Relaxed point defects in Pd6Zn2B (I4/m)

Each is one defect in a periodic cell, named by the atoms that it adds and removes. Nearby atoms may have rearranged, and its site needn't be the most stable one. Unless it was free, the lattice is the bulk crystal's, which may come from another functional.

One Zn vacancy (B6Pd36Zn11), relaxed in r2SCAN:
53
Lattice="8.3413 2.7804 -4.0733 -2.7804 8.3413 -4.0733 2.7804 8.3413 4.0733" pbc="T T T"
B 5.569 11.151 -8.123
Zn 5.574 8.342 -6.114
Zn 2.807 11.133 -6.115
Pd 5.571 11.06 -6.064
Pd 4.47 12.728 -4.153
Pd 6.66 3.964 -4.083
Pd 1.602 6.666 -4.083
Pd 4.455 7.173 -4.084
B 2.777 8.342 -4.076
Pd 1.107 9.518 -4.082
Pd 3.957 10.015 -4.059
Pd 1.612 12.237 -4.095
Pd 7.155 12.23 -4.072
B 2.814 13.898 -4.099
B 8.319 13.907 -4.094
Pd 6.674 15.093 -4.12
Pd 7.157 17.811 -4.077
Pd 7.162 6.657 -4.031
B 8.341 8.31 -4.049
Pd 6.682 9.519 -4.045
Pd -0.004 5.563 -2.056
Pd 5.512 5.568 -2.087
Pd 0.054 11.13 -2.08
Pd 5.535 11.152 -2.076
Zn 5.559 13.913 -2.09
Pd 5.57 16.686 -2.077
Pd 2.764 2.765 -1.999
Zn 2.782 5.569 -2.03
Pd 2.775 8.332 -2.002
Zn 5.576 8.323 -2.026
Zn -0.008 8.35 -2.031
Pd 8.346 8.373 -1.99
Zn 2.769 11.123 -2.026
Zn 8.338 11.113 -2.044
Pd 2.803 13.888 -2.016
Pd 8.34 13.912 -2.01
Pd 1.682 4.374 -0.004
Pd 3.918 6.754 0.018
Pd 1.202 7.207 0.006
Pd 6.759 7.234 0.009
Pd 4.36 9.465 -0.015
Pd 1.65 9.928 0.015
Pd 7.215 9.948 0.005
B 5.549 11.129 0
Pd 3.88 12.305 0.023
Pd 1.187 12.789 -0.005
Pd 6.722 12.802 -0.017
Pd 1.667 15.497 -0.005
Pd 1.176 1.686 0.071
Zn 2.772 5.555 2.037
Zn 5.549 8.34 2.03
Pd 2.789 8.359 2.016
Zn 2.776 11.113 2.078
